Relaxed surfaces of FeNi2SbO6 (R3)

Miller indices refer to the conventional cell with roughly a = 5.1 Å, c = 13.8 Å. A slab's termination, or an adsorbate's site, needn't be the most stable one. Unless it was free, the lattice is the bulk crystal's, which may come from another functional.

A (0001) slab (4 Fe, 8 Ni, 24 O and 4 Sb atoms, net moment 0.4 μB), relaxed in r2SCAN+U with the first 20 atoms held:
40
Lattice="5.1215 0 0 -2.5607 4.4353 0 0 0 32.1294" pbc="T T F"
Ni 0 2.957 11.753
O 3.553 0.076 12.602
O 0.85 1.321 12.602
O 3.28 3.039 12.602
Sb 2.561 1.478 13.548
Ni 0 0 13.983
O 1.83 0.119 14.879
O 4.103 1.526 14.879
O 1.749 2.791 14.879
Fe 0 2.957 15.762
Ni 2.561 1.478 16.367
O 0.719 1.561 17.216
O -1.568 3.032 17.216
O 0.85 4.277 17.216
Sb 0 0 18.162
Ni 0 2.957 18.597
O 1.543 0.047 19.492
O 4.309 1.312 19.492
O 1.83 3.076 19.492
Fe 2.561 1.478 20.376
Ni 0 0 7.537
O 3.304 0.024 7.984
O 0.93 1.562 7.984
O 3.448 2.849 7.984
Sb 0 2.957 8.962
Ni 2.561 1.478 9.191
O -0.768 1.592 10.267
O 1.566 2.974 10.267
O -0.798 4.304 10.267
Fe 0 0 11.121
Ni 0 0 20.958
O 3.303 0.053 21.856
O 0.955 1.548 21.856
O 3.424 2.834 21.856
Sb 0 2.957 22.866
Ni 2.561 1.478 23.143
O -0.823 1.618 24.108
O 1.571 2.914 24.108
O -0.748 4.339 24.108
Fe 0 0 24.317

A (11-23) slab (10 Fe, 20 Ni, 60 O and 10 Sb atoms), relaxed in r2SCAN+U with the first 30 atoms held:
100
Lattice="8.8706 0 0 -2.9569 10.553 0 0 0 25.2637" pbc="T T F"
O 5.756 1.114 10.581
O 4.277 6.39 10.581
O 0.076 1.183 10.706
O -1.403 6.459 10.706
Ni 0 3.151 11.407
Ni -1.478 8.428 11.407
Sb 5.914 2.771 11.618
Sb 4.435 8.048 11.618
O 5.961 4.683 12.321
O 4.482 9.96 12.321
Ni 2.957 1.202 12.489
O 2.791 4.783 12.501
Ni 1.478 6.478 12.489
O 1.312 10.06 12.501
O 0.119 4.823 12.572
O -1.36 10.099 12.572
O 7.475 2.293 12.705
O 5.996 7.57 12.705
Fe 0 0.673 12.782
O 1.321 2.357 12.82
Fe -1.478 5.95 12.782
O -0.158 7.633 12.82
O 4.511 2.426 12.945
O 3.032 7.702 12.945
Ni 4.435 4.394 13.646
Ni 2.957 9.671 13.646
Sb 1.478 4.014 13.857
Sb 0 9.29 13.857
O 3.004 0.65 14.56
O 1.526 5.926 14.56
Sb 6.057 0.364 7.179
Sb 4.578 5.641 7.179
O 6.051 2.218 7.856
O 4.573 7.495 7.856
O 2.736 2.444 8.078
O 0.182 2.556 8.102
O 1.257 7.721 8.078
O -1.296 7.833 8.102
Ni 1.529 3.958 8.201
Ni 0.05 9.234 8.201
O 6.056 5.044 8.283
O -0.046 5.078 8.3
O 4.577 10.321 8.283
O -1.524 10.354 8.3
Fe 7.38 3.551 8.405
O 3.005 5.26 8.392
Fe 5.902 8.827 8.405
O 1.527 10.537 8.392
Ni 4.393 1.966 9.148
Ni 2.915 7.242 9.148
Sb 1.455 1.489 9.304
Sb -0.023 6.766 9.304
O 1.546 3.437 10.152
O 0.067 8.713 10.152
O 4.56 3.594 10.333
O 7.242 3.554 10.302
Ni 5.908 5.244 10.284
O 5.764 8.831 10.302
O 3.082 8.87 10.333
Ni 4.43 10.521 10.284
O 3.032 1.045 10.438
O 1.553 6.321 10.438
Fe 2.95 4.735 10.574
Fe 1.471 10.012 10.574
Ni 7.385 2.378 14.711
Ni 5.907 7.655 14.711
O -0.134 0.754 14.777
O 6.076 0.775 14.833
O -1.613 6.03 14.777
O 4.597 6.051 14.833
O 3.024 3.525 14.939
O 1.546 8.801 14.939
Fe 4.443 1.905 15.02
O 5.786 3.573 15.006
Fe 2.965 7.182 15.02
O 4.307 8.849 15.006
O 0.006 3.668 15.081
O -1.472 8.945 15.081
Ni 1.527 0.444 16.032
Ni 0.048 5.721 16.032
Sb 5.976 5.167 16.12
Sb 4.497 10.443 16.12
O 7.503 1.826 16.916
O 4.235 2.113 16.893
O 6.024 7.103 16.916
O 2.756 7.389 16.893
Fe 0.047 3.227 17.023
Ni 2.928 3.56 16.98
Fe -1.432 8.503 17.023
Ni 1.45 8.836 16.98
O 1.436 2.132 17.08
O -0.042 7.409 17.08
O 7.528 4.606 17.173
O 6.049 9.883 17.173
O 1.241 4.563 17.275
O -0.238 9.84 17.275
O 4.499 4.912 17.402
O 3.021 10.188 17.402
Ni 5.735 1.517 17.701
Ni 4.257 6.794 17.701

A (10-14) slab (8 Fe, 16 Ni, 48 O and 8 Sb atoms, net moment 0.4 μB), relaxed in r2SCAN+U with the first 36 atoms held:
80
Lattice="5.1215 0 0 0 15.0009 0 0 0 25.1514" pbc="T T F"
O 3.28 1.962 10.732
O 1.83 5.665 10.733
O 3.28 9.463 10.732
O 1.83 13.165 10.733
Sb 2.561 3.775 10.946
Sb 2.561 11.275 10.946
Fe 2.561 7.468 11.019
Fe 2.561 14.968 11.019
Ni 0 1.505 11.452
Ni 0 5.208 11.513
Ni 0 9.005 11.452
Ni 0 12.708 11.513
O 0.85 3.317 11.789
O 4.309 7.055 11.818
O 0.85 10.818 11.789
O 4.309 14.556 11.818
O 1.543 0.553 12.596
O 3.553 4.299 12.555
O 1.543 8.053 12.596
O 3.553 11.799 12.555
O 4.391 1.662 13.462
O 0.719 5.459 13.46
O 4.391 9.162 13.462
O 0.719 12.96 13.46
Fe 0 3.464 13.747
Sb 0 7.272 13.675
Fe 0 10.965 13.747
Sb 0 14.772 13.675
Ni 2.561 1.204 14.241
Ni 2.561 5.002 14.18
Ni 2.561 8.705 14.241
Ni 2.561 12.502 14.18
O 1.749 3.052 14.546
O 3.41 6.814 14.517
O 1.749 10.552 14.546
O 3.41 14.315 14.517
O 1.531 0.974 7.131
O 1.547 8.4 7.139
O 4.391 2.244 8.043
O 0.588 5.816 7.961
O 4.384 9.678 8.029
O 0.625 13.353 7.976
Sb 0.133 0.293 8.178
Sb 0.108 7.805 8.18
Fe 0.019 3.919 8.448
Fe 0.014 11.395 8.45
Ni 2.591 1.685 8.709
Ni 2.582 9.172 8.714
Ni 2.412 5.591 8.769
Ni 2.44 13.081 8.778
O 3.464 14.824 8.845
O 3.455 7.292 8.878
O 1.8 3.589 9.033
O 1.828 11.086 9.028
O 1.026 0.771 9.85
O 4.06 4.604 9.856
O 1.016 8.253 9.855
O 4.053 12.123 9.861
O 0.99 0.308 15.268
O 4.079 4.064 15.278
O 0.99 7.808 15.269
O 4.078 11.565 15.28
O 3.214 1.402 16.247
O 1.758 5.205 16.221
O 3.214 8.903 16.248
O 1.757 12.706 16.223
Fe 2.788 6.85 16.391
Fe 2.788 14.349 16.391
Sb 2.517 3.283 16.475
Sb 2.517 10.784 16.474
Ni 5.077 1.041 16.833
Ni 5.077 8.542 16.833
Ni 5.038 4.694 17.012
Ni 5.039 12.194 17.013
O 0.799 2.775 17.188
O 4.399 6.65 17.212
O 0.8 10.276 17.189
O 4.399 14.149 17.212
O 3.552 3.862 17.933
O 3.553 11.363 17.933

A (10-17) slab (12 Fe, 24 Ni, 72 O and 12 Sb atoms, net moment 1.2 μB), relaxed in r2SCAN+U with the first 52 atoms held:
120
Lattice="5.1215 0 0 0 22.6616 0 0 0 27.7851" pbc="T T F"
O 0.992 3.395 11.616
O 3.553 14.726 11.616
Sb 2.561 6.55 11.987
O 4.309 9.944 12.042
Sb 0 17.88 11.987
O 1.749 21.275 12.042
O 3.28 4.739 12.215
Ni 0 8.077 12.191
O 0.719 16.07 12.215
Ni 2.561 19.408 12.191
O 1.543 11.099 12.558
O 4.103 22.43 12.558
O 0.85 6.309 12.915
O 3.41 17.639 12.915
Fe 2.561 2.872 12.974
Ni 0 4.469 13.024
Fe 0 14.203 12.974
Ni 2.561 15.799 13.024
O 1.83 1.053 13.13
O 4.391 12.384 13.13
O 3.553 7.446 13.422
O 0.992 18.777 13.422
O 4.309 2.664 13.848
Sb 0 10.601 13.792
O 1.749 13.995 13.848
Sb 2.561 21.931 13.792
Ni 0 0.797 13.997
O 0.719 8.79 14.021
Ni 2.561 12.128 13.997
O 3.28 20.121 14.021
O 1.543 3.82 14.364
O 4.103 15.15 14.364
O 3.41 10.36 14.721
O 0.85 21.69 14.721
Fe 0 6.923 14.78
Ni 2.561 8.52 14.83
Fe 2.561 18.254 14.78
Ni 0 19.85 14.83
O 4.391 5.104 14.936
O 1.83 16.435 14.936
O 3.553 0.166 15.227
O 0.992 11.497 15.227
Sb 0 3.321 15.598
Sb 2.561 14.652 15.598
O 1.749 6.715 15.654
O 4.309 18.046 15.654
O 0.719 1.51 15.827
Ni 2.561 4.848 15.803
O 3.28 12.841 15.827
Ni 0 16.179 15.803
O 4.103 7.871 16.169
O 1.543 19.201 16.169
O 4.105 21.175 7.225
O 1.735 22.544 7.635
Fe 2.524 1.54 8.075
O 4.37 1.583 8.407
Sb 2.634 20.911 8.352
Ni 5.101 22.362 8.511
O 3.104 18.94 8.574
O 1.602 2.911 8.998
O 4.095 14.155 8.973
O 0.881 20.625 9.199
Ni 4.945 19.007 9.42
O 4.318 4.169 9.503
O 1.796 15.597 9.506
Fe 2.566 17.325 9.556
O 3.53 21.833 9.855
Sb 0.017 2.4 10.046
Sb 2.664 13.816 10.132
Fe 5.114 5.635 10.209
O 4.355 17.167 10.189
O 1.803 5.806 10.279
Ni 0.01 15.274 10.329
O 0.75 0.579 10.386
Ni 2.569 3.916 10.421
O 3.156 11.845 10.399
O 4.134 7.059 10.815
O 1.517 18.354 10.753
O 0.889 13.49 10.929
O 3.464 2.182 11.084
Ni 2.575 0.377 11.214
Fe 5.115 21.514 11.18
Fe 2.57 10.12 11.337
Ni 4.967 11.82 11.255
O 4.381 19.621 11.279
O 1.817 8.412 11.353
O 0.82 14.381 16.433
O 3.431 2.974 16.463
Fe 0.225 22.18 16.52
Ni 2.546 1.255 16.553
Ni 5.096 12.541 16.628
O 1.798 9.191 16.741
Fe 2.568 10.963 16.659
O 4.329 20.547 16.765
O 0.955 4.216 16.999
O 3.553 15.572 17.006
Sb 2.561 7.398 17.421
O 1.819 22.205 17.387
O 4.32 10.826 17.5
Sb 5.091 18.75 17.478
O 3.307 5.631 17.62
O 0.671 16.854 17.692
Ni 2.479 20.247 17.68
Ni 0 8.892 17.81
O 1.553 12.057 17.93
Ni 0.008 5.466 18.053
O 0.875 7.12 18.323
Fe 0.262 14.935 18.262
Ni 2.546 16.676 18.343
O 3.385 18.422 18.305
O 4.32 13.353 18.56
O 0.992 19.639 18.776
O 3.457 8.367 18.852
O 1.873 14.923 19.139
Sb 0.041 11.587 19.264
Ni 2.55 13.087 19.442
O 0.742 9.799 19.511
Ni 2.592 9.678 19.89
O 3.414 11.399 20.106
O 1.068 12.605 20.511
